Relaxed surfaces of TiSi6Zr3Te2In4 (Amm2)

Miller indices refer to the conventional cell with roughly a = 3.6 Å, b = 3.7 Å, c = 48.8 Å. A slab's termination, or an adsorbate's site, needn't be the most stable one. Unless it was free, the lattice is the bulk crystal's, which may come from another functional.

A (001) slab (4 In, 6 Si, 2 Te, 1 Ti and 3 Zr atoms), relaxed in r2SCAN+rVV10 with the first 9 atoms held:
16
Lattice="3.6472 0 0 0 3.6467 0 0 0 37.1375" pbc="T T F"
In 0 1.823 13.269
Te 1.824 0 15.58
Zr 0 1.823 16.972
Si 0 0 19.075
Si 1.824 1.823 19.081
Zr 1.824 0 21.241
Si 0 1.823 22.053
Si 1.824 1.823 23.615
Ti 0 0 24.146
In 1.824 0 7.398
In 0 1.823 9.39
In 1.824 0 11.281
Si 1.824 0 26.14
Si 0 1.823 26.142
Zr 1.824 1.823 28.252
Te 0 0 29.675

A (117) slab (20 In, 30 Si, 10 Te, 5 Ti and 15 Zr atoms), relaxed in r2SCAN+rVV10 with the first 30 atoms held:
80
Lattice="5.1575 0 0 1.2906 26.08 0 0 0 26.8926" pbc="T T F"
In 5.155 5.941 11.34
Si 2.577 21.593 11.616
Si 5.156 21.59 11.615
Te 1.288 25.317 11.615
In 2.576 7.728 11.999
Si 1.287 18.774 11.951
Ti 3.866 19.272 12.134
Zr 2.577 16.101 12.339
In 2.576 1.424 12.422
Si 5.155 16.862 12.62
Te 5.155 9.897 12.799
Si 1.287 13.623 12.799
Si 3.866 13.628 12.801
In 5.155 3.21 13.081
Zr 2.576 11.203 13.281
Zr 1.287 23.112 13.551
In 2.576 5.049 13.759
Si 2.577 20.698 14.034
Si 5.155 20.701 14.036
Te 3.866 24.424 14.035
In 5.155 6.836 14.419
Si 3.866 17.882 14.37
Ti 1.287 18.38 14.554
In 5.154 0.531 14.842
Zr 5.155 15.208 14.758
Si 2.576 15.97 15.039
Te 2.576 9.005 15.219
Si 1.287 12.736 15.22
Si 3.865 12.73 15.218
In 2.576 2.317 15.5
Te 5.165 11.82 7.729
Zr 2.571 17.882 7.654
Si 5.16 18.789 7.737
In 2.588 3.067 7.905
Si 1.31 15.411 8.059
Si 3.844 15.431 8.056
In 5.166 4.914 8.388
Te 3.856 25.782 8.433
Zr 2.585 13.024 8.465
Zr 1.274 24.682 8.874
In 2.584 6.756 9.07
In 5.161 8.939 9.137
Si 3.81 19.803 9.346
Si 2.585 22.329 9.253
Si 5.133 22.352 9.268
Ti 1.244 20.104 9.765
In 5.167 2.145 9.948
Zr 5.165 17.034 9.932
Si 2.611 17.798 10.236
Te 2.584 10.775 10.34
Si 1.315 14.529 10.384
Si 3.852 14.531 10.382
In 2.581 4.027 10.805
Zr 5.162 12.112 10.813
Zr 3.863 24.008 11.103
Zr 5.157 10.307 15.739
In 5.162 4.242 16.037
Zr 3.865 22.207 16.018
Si 2.552 19.794 16.444
Si 5.183 19.796 16.44
Te 1.286 23.547 16.502
Si 1.254 16.994 16.721
Ti 3.866 17.47 16.841
In 2.58 6.119 16.926
Zr 2.609 14.387 17.185
Si 1.279 11.963 17.566
Si 3.892 11.958 17.579
Si 5.177 14.982 17.668
In 3.868 25.389 17.696
In 5.149 1.508 17.765
Zr 2.589 9.603 17.956
Zr 1.289 21.287 18.344
Te 5.167 8.545 18.448
In 2.571 3.34 18.457
Si 2.619 18.872 18.766
Si 5.125 18.859 18.762
In 5.152 5.173 18.949
Te 3.867 22.463 19.094
Si 3.861 16.222 19.214
Ti 1.279 16.69 19.158

A (117) slab (20 In, 30 Si, 10 Te, 5 Ti and 15 Zr atoms), relaxed in r2SCAN+rVV10 with the first 28 atoms held:
80
Lattice="5.1575 0 0 1.2906 26.08 0 0 0 26.7627" pbc="T T F"
Zr 2.578 14.772 11.249
Zr 5.156 0.602 11.52
In 2.577 8.619 11.728
Te 2.577 1.914 12.004
Si 2.578 24.267 12.003
Si 5.157 24.271 12.004
Si 3.867 21.451 12.339
In 5.156 10.406 12.387
Ti 1.288 21.95 12.523
Zr 5.156 18.778 12.727
In 5.156 4.101 12.81
Si 2.578 19.54 13.008
Te 2.577 12.575 13.187
Si 1.288 16.305 13.189
Si 3.867 16.3 13.187
In 2.577 5.887 13.469
Zr 5.156 13.88 13.669
Zr 3.867 25.789 13.939
In 5.156 7.726 14.148
Te 5.155 1.022 14.423
Si 2.578 23.378 14.424
Si 5.156 23.375 14.423
In 2.577 9.513 14.807
Si 1.288 20.559 14.758
Ti 3.867 21.057 14.942
Zr 2.577 17.886 15.146
In 2.577 3.209 15.23
Si 5.156 18.647 15.427
Si 3.87 23.278 7.535
Ti 1.288 23.64 7.928
Zr 5.137 20.616 8.027
Si 2.557 21.368 7.991
In 4.531 5.729 8.132
Te 2.586 14.688 8.066
In 3.984 12.019 8.2
Si 1.276 18.13 8.403
Si 3.892 18.134 8.427
In 1.858 7.401 8.52
Te 5.175 2.444 8.841
Zr 5.161 15.761 8.848
In 4.392 8.999 9.235
Zr 2.587 1.345 9.261
Si 2.597 25.075 9.612
Si 5.13 25.078 9.615
In 1.645 10.773 9.658
Si 1.296 22.235 9.967
Ti 3.838 22.772 10.185
Zr 2.574 19.703 10.306
In 2.594 4.898 10.448
Si 5.15 20.368 10.616
Te 5.155 13.495 10.705
Si 1.28 17.219 10.768
Si 3.882 17.214 10.775
In 5.253 6.672 11.182
In 5.072 4.997 15.636
Si 1.281 15.42 15.62
Si 3.891 15.422 15.61
Te 5.172 11.629 15.654
Zr 2.593 12.988 16.137
Zr 1.291 24.855 16.409
In 2.203 7.055 16.532
Si 2.606 22.461 16.759
Si 5.148 22.453 16.767
Te 2.578 0.094 16.93
Ti 1.353 20.097 17.23
In 4.767 8.773 17.446
Zr 5.176 17.063 17.528
Si 3.933 19.674 17.464
Si 3.865 14.649 17.942
Si 1.311 14.641 17.987
Si 2.613 17.769 17.984
In 5.19 1.676 18.146
In 1.698 4.248 18.116
In 4.251 5.768 18.442
Zr 5.176 12.305 18.367
Zr 3.885 23.831 18.747
Te 2.602 11.193 18.752
Si 5.152 21.431 18.977
Si 2.623 21.459 18.965
Te 1.303 24.977 19.529

A (001) slab (4 In, 6 Si, 2 Te, 1 Ti and 3 Zr atoms), relaxed in r2SCAN+rVV10 with the first 9 atoms held:
16
Lattice="3.6472 0 0 0 3.6467 0 0 0 37.1568" pbc="T T F"
Zr 1.824 0 13.161
Si 0 1.823 13.973
Si 1.824 1.823 15.535
Ti 0 0 16.066
Si 1.824 0 18.06
Si 0 1.823 18.064
Zr 1.824 1.823 20.158
Te 0 0 21.557
In 1.824 1.823 23.888
Te 1.824 0 7.46
Zr 0 1.823 8.873
Si 0 0 10.991
Si 1.824 1.823 10.999
In 0 0 25.87
In 1.824 1.823 27.753
In 0 0 29.738

A (113) slab (20 In, 30 Si, 10 Te, 5 Ti and 15 Zr atoms), relaxed in r2SCAN+rVV10 with the first 30 atoms held:
80
Lattice="5.1575 0 0 1.2899 24.7723 0 0 0 27.4609" pbc="T T F"
Ti 1.288 24.451 11.373
Zr 2.578 17.163 11.526
Zr 2.577 3.721 12.012
Te 5.156 5.102 12.23
Zr 5.156 21.38 12.193
Si 2.578 22.182 12.32
In 2.577 7.405 12.594
In 5.156 9.285 12.892
Si 3.867 1.447 12.958
Si 1.288 1.451 12.958
Si 1.288 19.045 13.129
Si 3.867 19.04 13.128
In 2.577 11.221 13.198
In 5.156 13.103 13.495
Si 1.288 23.523 13.837
Te 2.577 15.386 13.856
Ti 3.867 24.048 13.92
Zr 5.156 16.76 14.073
Zr 5.156 3.318 14.559
Zr 2.577 20.978 14.74
Te 2.577 4.7 14.777
Si 5.156 21.779 14.867
In 5.156 7.002 15.141
In 2.577 8.882 15.439
Si 1.287 1.045 15.505
Si 3.866 1.048 15.506
In 5.156 10.818 15.745
Si 1.288 18.637 15.675
Si 3.867 18.643 15.676
In 2.577 12.7 16.042
In 1.285 8.053 7.781
In 3.695 10.037 7.94
Si 3.933 1.859 8.07
Si 1.306 1.953 8.087
In 1.016 11.902 8.17
Si 1.274 20.023 8.223
Si 3.895 20.087 8.257
Te 2.585 16.577 8.382
In 3.597 13.714 8.5
Si 1.297 24.391 8.684
Zr 5.155 17.791 8.947
Ti 3.839 24.744 9.046
Te 2.6 5.204 9.218
Si 5.094 22.399 9.301
Zr 5.169 3.902 9.407
Zr 2.517 21.928 9.677
In 4.382 7.682 10.078
Si 1.284 1.781 10.505
Si 3.868 1.785 10.504
In 1.867 9.641 10.454
Si 1.286 19.496 10.625
Si 3.861 19.489 10.635
In 4.471 11.513 10.773
In 1.867 13.292 10.966
Te 5.158 15.838 11.173
Si 3.94 23.792 11.313
Si 3.864 23.154 16.314
Ti 1.286 23.624 16.391
Te 5.175 14.964 16.52
Zr 2.584 16.377 16.683
Zr 2.565 2.887 17.146
Zr 5.178 20.64 17.263
Te 5.139 4.305 17.429
Si 2.577 21.444 17.362
In 2.289 6.766 17.824
In 4.843 8.564 17.912
Si 1.274 0.558 18.008
Si 3.874 0.558 17.997
In 2.218 10.482 18.202
Si 1.299 18.343 18.219
Si 3.865 18.342 18.207
In 4.773 12.35 18.601
Ti 3.913 23.218 18.817
Si 1.351 22.781 19.026
Zr 5.165 16.152 19.061
Zr 5.139 2.388 19.481
Te 2.586 15.186 19.687
Zr 2.593 20.299 19.703
Si 5.132 21.188 20.06
Te 2.559 3.216 20.319

A (111) slab (20 In, 30 Si, 10 Te, 5 Ti and 15 Zr atoms), relaxed in r2SCAN+rVV10 with the first 26 atoms held:
80
Lattice="5.1575 0 0 -1.2892 24.5024 0 0 0 26.9603" pbc="T T F"
Zr -0.001 18.302 11.252
Zr 2.578 22.566 11.477
Si -0.001 23.376 11.519
Si 1.288 2.959 11.735
Si 3.867 2.956 11.735
Si 1.288 20.335 12.65
Si 3.867 20.341 12.651
Si -0.001 0.366 12.889
Ti 2.578 0.896 12.917
Zr -0.001 4.983 13.133
Te 2.578 6.38 13.206
In -0.001 8.708 13.329
In 2.578 10.609 13.429
In -0.001 12.566 13.532
In 2.578 14.468 13.632
Te -0.001 16.777 13.754
Zr 2.578 18.166 13.827
Zr -0.001 22.43 14.052
Si 2.578 23.24 14.095
Si 1.288 2.82 14.31
Si 3.867 2.824 14.31
Si 1.288 20.205 15.226
Si 3.867 20.199 15.226
Si 2.577 0.23 15.464
Ti -0.001 0.76 15.492
Zr 2.577 4.847 15.708
Te 2.576 6.005 7.413
Si 3.876 20.79 7.696
Si 1.335 20.868 7.703
Si -0.026 0.635 7.786
Ti 2.583 1.08 8.001
Zr -0.001 5.014 8.098
In 3.401 9.11 8.148
Te 0.016 17.37 8.186
In 0.806 10.804 8.285
In 3.34 12.74 8.434
In 0.754 14.458 8.561
Zr 2.585 18.646 8.626
Si 2.531 23.242 8.562
Zr -0.043 22.813 8.966
Si 1.274 2.955 9.198
Si 3.886 2.952 9.209
Si 1.292 20.511 10.13
Si 3.867 20.521 10.127
Si 2.646 0.388 10.356
Ti 0.012 0.98 10.463
Zr 2.57 5.083 10.5
Te -0.014 6.502 10.48
In 1.934 8.977 10.839
In 4.484 10.735 10.958
Te 2.575 16.948 11.044
In 1.865 12.613 11.112
In -0.752 14.402 11.143
In 3.327 8.777 15.827
Te 0.002 6.216 15.906
In 0.716 10.555 15.854
In 3.255 12.431 16.003
In 0.645 14.179 16.126
Te 2.596 16.656 16.48
Zr 0.013 18.069 16.462
Zr 2.574 22.351 16.586
Si -0.032 23.175 16.671
Si 3.882 2.645 16.802
Si 1.28 2.65 16.806
Si 1.287 20.176 17.779
Si 3.875 20.177 17.775
Ti 2.632 0.548 17.966
Si 0.053 0.203 18.303
Zr 0.005 4.518 18.314
In 1.813 8.723 18.42
In 4.379 10.459 18.521
In 1.762 12.38 18.667
Te 2.575 5.763 18.764
In 4.327 14.095 18.823
Zr 2.586 18.122 18.866
Zr 0.008 22.238 19.087
Si 1.27 2.314 19.226
Si 3.898 2.354 19.214
Si 2.593 23.028 19.333
Te 0.008 17.177 19.586

A (111) slab (28 In, 42 Si, 14 Te, 7 Ti and 21 Zr atoms), relaxed in r2SCAN+rVV10 with the first 26 atoms held:
112
Lattice="5.1575 0 0 -1.2892 24.5024 0 0 0 32.1107" pbc="T T F"
Zr 2.578 18.166 13.827
Zr -0.001 22.43 14.052
Si 2.578 23.24 14.095
Si 1.288 2.82 14.31
Si 3.867 2.824 14.31
Si 1.288 20.205 15.226
Si 3.867 20.199 15.226
Si 2.577 0.23 15.464
Ti -0.001 0.76 15.492
Zr 2.577 4.847 15.708
Te -0.001 6.244 15.781
In 2.577 8.572 15.904
In -0.001 10.473 16.004
In 2.577 12.43 16.107
In -0.001 14.333 16.208
Te 2.577 16.641 16.329
Zr -0.001 18.031 16.402
Zr 2.577 22.294 16.627
Si -0.001 23.105 16.67
Si 1.288 2.688 16.885
Si 3.867 2.685 16.885
Si 1.288 20.063 17.801
Si 3.867 20.069 17.801
Si -0.002 0.094 18.04
Ti 2.577 0.625 18.068
Zr -0.002 4.712 18.283
Te 2.581 5.995 7.404
Si 1.326 20.927 7.7
Si 3.858 20.867 7.688
Si -0.033 0.657 7.815
Ti 2.578 1.07 8.03
In 3.321 9.26 8.035
Zr 0.005 5.005 8.098
In 0.718 10.917 8.107
Te 0.016 17.422 8.097
In 3.235 12.865 8.267
In 0.667 14.501 8.517
Zr 2.584 18.701 8.593
Si 2.531 23.242 8.571
Zr -0.045 22.85 8.999
Si 1.265 2.938 9.213
Si 3.89 2.934 9.217
Si 1.293 20.552 10.121
Si 3.863 20.561 10.116
Si 2.637 0.388 10.397
Ti 0.008 0.97 10.498
Zr 2.568 5.07 10.475
Te -0.009 6.518 10.46
In 1.911 9.132 10.76
In 4.481 10.767 10.865
In 1.84 12.642 11.04
Te 2.575 16.965 10.996
In 4.372 14.311 11.123
Zr -0.005 18.339 11.116
Zr 2.58 22.581 11.501
Si -0.009 23.371 11.588
Si 1.293 2.938 11.749
Si 3.859 2.941 11.741
Si 1.285 20.336 12.659
Si 3.872 20.339 12.662
Si 0.005 0.385 12.951
Ti 2.574 0.893 12.964
Zr -0.004 4.998 13.102
Te 2.572 6.38 13.122
In 0.097 8.737 13.34
In 2.687 10.622 13.475
In 0.068 12.54 13.607
In 2.597 14.473 13.681
Te -0.006 16.804 13.669
Te 2.581 6.097 18.421
In -0.043 8.44 18.43
In 2.488 10.371 18.507
In -0.125 12.287 18.635
In 2.466 14.17 18.783
Te 0.004 16.519 18.997
Zr 2.578 17.89 19.02
Zr 0.001 22.16 19.171
Si 2.577 22.95 19.209
Si 1.294 2.552 19.431
Si 3.861 2.553 19.429
Si 1.286 19.957 20.387
Si 3.87 19.953 20.399
Si 1.288 24.448 20.549
Ti -0.005 0.475 20.575
Zr 2.58 4.559 20.95
In 3.331 8.6 20.987
Te 0.001 5.942 21.082
In 0.714 10.261 21.076
In 3.233 12.128 21.249
In 0.642 13.761 21.361
Te 2.586 16.371 21.662
Zr 0.008 17.814 21.651
Zr 2.571 22.09 21.717
Si -0.033 22.894 21.786
Si 1.273 2.348 21.937
Si 3.884 2.342 21.933
Si 1.285 19.926 22.935
Si 3.867 19.925 22.939
Ti 2.627 0.252 23.073
Si -1.24 24.415 23.414
Zr 0 4.211 23.465
In 1.886 8.426 23.606
In 4.467 10.08 23.842
Te 2.569 5.459 23.971
In 1.834 12.027 24.003
Zr 2.571 17.862 24.033
In 4.385 13.698 24.086
Zr 0.003 21.986 24.226
Si 3.9 2.035 24.342
Si 1.267 2 24.354
Si 2.586 22.755 24.469
Te -0.005 16.912 24.756

A (115) slab (20 In, 30 Si, 10 Te, 5 Ti and 15 Zr atoms), relaxed in r2SCAN+rVV10 with the first 32 atoms held:
80
Lattice="5.1575 0 0 -1.2885 25.3035 0 0 0 27.3093" pbc="T T F"
In -0.002 9.277 11.413
Zr 2.577 19.486 11.436
Si -0.001 20.271 11.643
In 2.577 11.119 11.898
Zr 2.577 1.277 11.972
Si 1.288 17.063 12.131
Si 3.867 17.069 12.132
Te -0.002 2.63 12.328
Te -0.002 13.355 12.487
Si -0.001 24.227 12.685
Si 2.577 24.224 12.684
Zr 2.577 14.7 12.842
In 2.577 4.884 12.922
Si 3.867 21.453 13.288
In -0.002 6.725 13.407
Ti 1.288 21.966 13.423
In 2.577 8.62 13.907
Zr -0.002 18.829 13.93
Si 2.577 19.614 14.136
In -0.002 10.462 14.392
Zr -0.003 0.62 14.466
Si 1.287 16.412 14.626
Si 3.866 16.406 14.625
Te 2.576 1.973 14.822
Te 2.577 12.698 14.981
Si -0.002 23.567 15.178
Si 2.577 23.57 15.179
Zr -0.002 14.043 15.335
In -0.003 4.227 15.416
Si 1.287 20.796 15.781
In 2.576 6.068 15.901
Ti 3.866 21.309 15.917
Te 0.012 15.407 7.091
Si 2.667 25.118 7.881
Si 0.022 25.224 7.908
Zr 2.591 16.115 8.015
Si 3.926 22.83 8.231
In 2.605 6.088 8.276
In 0.034 7.906 8.579
Ti 1.268 23.169 8.641
Zr -0.032 20.242 9.018
Si 2.557 20.967 8.967
In 2.615 9.751 9.086
In 0.031 11.651 9.238
Zr 0.016 1.718 9.412
Te 2.594 3.033 9.38
Si 1.281 17.803 9.641
Si 3.885 17.791 9.657
Te 2.58 14.019 9.882
Zr 0 15.397 10.301
Si -0.011 24.789 10.288
Si 2.595 24.79 10.289
In -0.012 5.411 10.507
Si 1.327 22.014 10.847
Ti 3.869 22.576 10.986
In 2.568 7.33 11.096
In -0.004 8.016 16.204
Zr 2.586 18.22 16.424
Si -0.02 19.021 16.617
In 2.585 9.969 16.833
Zr 1.286 25.242 16.999
Si 1.286 15.826 17.084
Si 3.858 15.826 17.082
Te -0.003 1.332 17.42
Si 2.577 22.848 17.642
Si -0.008 22.839 17.663
Te -0.015 12.187 17.885
Zr 2.567 13.532 17.875
In 2.603 3.708 18.07
In 0.029 5.613 18.228
Ti 1.323 20.622 18.264
Si 3.903 20.159 18.419
In 2.616 7.456 18.718
Zr 0.013 17.636 18.876
In 0.038 9.207 19.073
Si 2.578 18.387 19.307
Zr 3.86 24.534 19.289
Si 3.869 15.325 19.45
Si 1.307 15.343 19.456
Te 1.281 25.284 20.192

A (115) slab (20 In, 30 Si, 10 Te, 5 Ti and 15 Zr atoms), relaxed in r2SCAN+rVV10 with the first 29 atoms held:
80
Lattice="5.1575 0 0 -1.2885 25.3035 0 0 0 27.103" pbc="T T F"
Si 1.288 18.377 11.331
Si 3.867 18.383 11.332
Te -0.001 3.944 11.528
Te -0.001 14.669 11.687
Si 1.288 0.238 11.885
Si 3.867 0.234 11.884
Zr 2.578 16.014 12.042
In 2.577 6.198 12.122
Si 3.867 22.767 12.487
In -0.001 8.039 12.607
Ti 1.288 23.28 12.623
In 2.577 9.934 13.106
Zr -0.001 20.143 13.129
Si 2.578 20.928 13.336
In -0.001 11.776 13.592
Zr -0.002 1.934 13.665
Si 1.288 17.726 13.826
Si 3.867 17.72 13.824
Te 2.577 3.287 14.022
Te 2.577 14.012 14.181
Si -0.001 24.881 14.378
Si 2.578 24.884 14.379
Zr -0.001 15.357 14.535
In -0.002 5.541 14.616
Si 1.288 22.11 14.981
In 2.577 7.382 15.101
Ti 3.867 22.623 15.116
In -0.002 9.277 15.6
Zr 2.577 19.486 15.623
Si 3.872 24.106 7.53
Ti 1.287 24.509 7.887
In 0.426 9.295 8.195
Si 2.554 22.254 8.167
In 2.974 10.995 8.268
Zr -0.025 21.495 8.281
Te 2.578 4.187 8.372
In 0.336 12.787 8.381
Zr 0.002 3.11 8.842
Si 1.273 19.046 8.888
Si 3.89 19.041 8.912
Te 2.596 15.493 8.998
Si 1.26 0.805 9.428
Si 3.878 0.8 9.426
In 0.362 6.584 9.59
Zr 0.014 16.709 9.588
In 2.903 8.461 10.122
Si 1.294 23.308 10.051
Ti 3.837 23.868 10.217
Zr 2.573 20.815 10.622
In 2.649 12.797 10.81
In 0.044 10.657 10.884
Si -0.01 21.514 10.878
Zr 2.576 2.603 11.153
Si -0.034 20.337 15.85
In 2.617 11.009 16.007
Zr 2.583 1.25 16.246
Si 1.266 17.099 16.322
Si 3.881 17.094 16.315
Te 0.011 2.585 16.636
Te -0.039 13.32 16.769
Si -0.001 24.185 16.806
Si 2.602 24.192 16.792
Zr 2.563 14.746 17.098
In 3.74 5.623 17.428
Ti 1.345 21.892 17.492
In 1.043 7.361 17.81
Si 3.918 21.497 17.771
Zr 0.006 18.92 18.063
In 3.613 9.055 18.379
Si 2.601 19.639 18.459
Zr 0.014 0.409 18.657
Si 1.303 16.578 18.746
Si 3.835 16.579 18.721
In 1.027 10.751 18.753
In 1.378 4.335 18.876
Si -0.013 23.367 19.105
Si 2.609 23.404 19.087
Te 2.585 1.564 19.353
Zr 0.007 14.317 19.386
Te 2.584 13.354 20.001

A (113) slab (20 In, 30 Si, 10 Te, 5 Ti and 15 Zr atoms), relaxed in r2SCAN+rVV10 with the first 28 atoms held:
80
Lattice="5.1575 0 0 1.2899 24.7723 0 0 0 27.3937" pbc="T T F"
In 2.578 9.688 11.649
Si 1.288 1.85 11.715
Si 3.867 1.853 11.716
Si 1.288 19.442 11.885
Si 3.867 19.448 11.886
In 5.156 11.624 11.955
In 2.578 13.505 12.252
Te 5.156 15.789 12.613
Si 3.867 23.926 12.594
Ti 1.288 24.451 12.677
Zr 2.578 17.163 12.83
Zr 2.577 3.721 13.316
Te 5.156 5.102 13.535
Zr 5.156 21.38 13.497
Si 2.578 22.182 13.624
In 2.577 7.405 13.899
In 5.156 9.285 14.196
Si 3.867 1.447 14.262
Si 1.288 1.451 14.263
Si 1.288 19.045 14.433
Si 3.867 19.04 14.433
In 2.577 11.221 14.502
In 5.156 13.103 14.799
Si 1.288 23.523 15.141
Te 2.577 15.386 15.16
Ti 3.867 24.048 15.224
Zr 5.156 16.76 15.378
Zr 5.156 3.318 15.863
Te 5.157 17.311 7.039
Si 3.876 24.759 7.525
Ti 5.155 0.424 7.834
Te 5.158 5.367 7.77
Zr 2.579 18.096 7.9
Zr 2.579 4.334 8.336
Si 2.552 22.985 8.348
Zr 5.125 22.245 8.518
In 2.213 8.144 8.833
Si 1.304 2.142 9.214
Si 3.845 2.15 9.208
In 4.833 9.981 9.231
Si 1.284 19.92 9.362
Si 3.877 19.916 9.379
In 2.306 11.942 9.488
In 4.898 13.734 9.55
Te 2.565 16.188 9.954
Si 1.301 24.232 10.119
Ti 2.558 0.015 10.225
Zr 5.151 17.597 10.238
Zr 5.159 4.124 10.722
Te 2.591 5.535 10.878
Zr 2.573 21.805 10.967
Si 5.15 22.538 11.12
In 5.149 7.778 11.438
Zr 2.57 21.024 16.036
Te 2.579 4.654 16.206
Si 5.12 21.862 16.179
In 4.457 7.199 16.432
In 1.895 8.963 16.615
Si 1.307 1.014 16.729
Si 3.867 1.011 16.734
In 4.437 10.828 16.926
Si 1.293 18.699 16.937
Si 3.866 18.704 16.929
In 1.796 12.771 17.304
Ti 1.339 23.561 17.666
Zr 2.582 16.513 17.944
Si 3.907 23.164 17.984
Te 5.176 15.183 18.135
Zr 2.598 2.712 18.427
Zr 5.18 20.681 18.533
In 1.012 6.793 18.918
Si 2.607 21.317 18.892
Te 5.18 3.89 19.005
Si 1.325 0.449 19.098
Si 3.871 0.438 19.101
In 3.574 8.575 19.225
Si 3.908 18.407 19.33
In 1.099 10.445 19.432
Si 1.353 18.481 19.358
In 3.866 12.47 19.593

A (111) slab (20 In, 30 Si, 10 Te, 5 Ti and 15 Zr atoms), relaxed in r2SCAN+rVV10 with the first 27 atoms held:
80
Lattice="5.1575 0 0 -1.2892 24.5024 0 0 0 27.6608" pbc="T T F"
Te -0.001 6.516 11.547
In 2.578 8.843 11.669
In -0.001 10.744 11.77
In 2.578 12.702 11.873
In -0.001 14.604 11.973
Te 2.578 16.912 12.095
Zr -0.001 18.302 12.168
Zr 2.578 22.566 12.393
Si -0.001 23.376 12.435
Si 1.288 2.959 12.651
Si 3.867 2.956 12.65
Si 1.288 20.335 13.566
Si 3.867 20.341 13.566
Si -0.001 0.366 13.805
Ti 2.578 0.896 13.833
Zr -0.001 4.983 14.048
Te 2.578 6.38 14.122
In -0.001 8.708 14.245
In 2.578 10.609 14.345
In -0.001 12.566 14.448
In 2.578 14.468 14.548
Te -0.001 16.777 14.67
Zr 2.578 18.166 14.743
Zr -0.001 22.43 14.968
Si 2.578 23.24 15.01
Si 1.288 2.82 15.226
Si 3.867 2.824 15.226
Si 3.932 2.806 7.757
Si 1.303 2.89 7.767
Si 0.005 0.656 8.646
Te 2.598 6.287 8.571
Si 1.307 20.819 8.616
Si 3.851 20.751 8.594
Ti 2.55 1.037 8.929
Zr 0.016 4.987 8.863
In 4.634 8.915 9.17
In 2.04 10.838 9.265
Te -0.002 17.289 9.254
In -0.549 12.808 9.372
In 2.019 14.715 9.439
Si 2.514 23.196 9.381
Zr 2.569 18.6 9.592
Zr -0.063 22.824 9.844
Si 1.29 2.999 10.185
Si 3.878 3 10.184
Si 1.288 20.51 11.045
Si 3.857 20.511 11.038
Si 2.666 0.354 11.28
Ti 0.021 1 11.348
Zr 2.582 5.137 11.398
Si 1.29 20.219 16.151
Si 3.857 20.226 16.157
Si 2.575 0.259 16.307
Ti -0.003 0.736 16.334
Zr 2.578 4.828 16.676
Te -0.003 6.261 16.83
In 2.887 8.629 16.767
In 0.323 10.483 16.786
In 2.896 12.457 16.892
In 0.3 14.287 17.077
Te 2.573 16.645 17.385
Zr -0.003 18.084 17.388
Zr 2.595 22.374 17.517
Si -0.005 23.176 17.528
Si 1.282 2.603 17.762
Si 3.881 2.602 17.761
Si 1.282 20.191 18.701
Si 3.875 20.196 18.711
Ti 2.623 0.591 18.792
Si 0.062 0.183 19.045
Zr 0.003 4.551 19.062
In 1.005 8.465 19.31
In 3.597 10.404 19.315
In 1.025 12.265 19.428
In 3.593 14.188 19.638
Te 2.584 5.47 19.816
Zr 2.585 18.111 19.772
Zr 0.015 22.293 19.98
Si 2.555 23.212 20.244
Te 0.006 17.188 20.49

A (106) slab (16 In, 24 Si, 8 Te, 4 Ti and 12 Zr atoms), relaxed in r2SCAN+rVV10 with the first 24 atoms held:
64
Lattice="3.6467 0 0 1.8233 26.8034 0 0 0 28.0845" pbc="T T F"
Zr 1.823 2.694 11.69
Ti 1.823 25.017 11.684
Zr 3.647 16.979 12.085
Zr 1.823 21.621 12.163
In 3.647 8.581 12.325
Si 1.823 0.038 12.5
Si 1.823 18.899 12.943
Si 3.647 23.788 13.132
In 1.823 6.099 13.212
Te 1.823 14.964 13.181
Te 3.647 3.227 13.926
In 3.647 12.11 13.903
Si 3.647 21.617 14.159
Si 1.823 26.094 14.163
Si 3.647 18.16 14.611
In 1.823 9.626 14.79
Zr 1.823 1.205 15.019
Ti 1.823 23.528 15.013
Zr 3.647 15.49 15.414
Zr 1.823 20.132 15.492
In 3.647 7.093 15.654
Si 3.647 25.352 15.829
Si 1.823 17.41 16.273
Si 3.647 22.299 16.461
Si 3.647 24.838 7.518
Si 3.647 2.093 7.631
Si 3.647 21.026 8.034
Zr 1.823 3.988 8.378
In 1.823 7.094 8.543
In 1.823 11.817 8.505
Ti 1.823 26.416 8.503
Zr 1.823 23.15 8.791
Zr 3.647 18.547 8.907
Si 1.823 1.467 9.172
In 3.647 9.433 9.41
Si 1.823 20.455 9.585
Te 1.823 16.426 9.703
Si 3.647 25.175 9.83
Te 3.647 4.772 10.48
In 3.647 13.568 10.524
Si 3.647 23.037 10.804
Si 3.647 0.761 10.884
Si 3.647 19.652 11.343
In 1.823 11.106 11.649
In 1.823 4.611 16.369
Te 1.823 13.542 16.737
In 3.647 10.837 17.002
Te 3.647 1.662 17.311
Si 3.647 20.143 17.448
Si 1.823 24.538 17.551
Si 3.647 16.716 18.006
In 1.823 8.184 18.111
Ti 1.823 21.983 18.213
Zr 3.647 26.442 18.476
Zr 1.823 18.749 18.832
In 3.647 5.503 18.851
Zr 3.647 14.109 18.95
Si 3.647 23.77 19.042
Si 1.823 16.146 19.578
Si 3.647 20.68 19.704
In 3.647 10.238 20.027
In 1.823 2.594 20.074
Te 3.647 0.111 20.719
Te 1.823 12.621 20.673
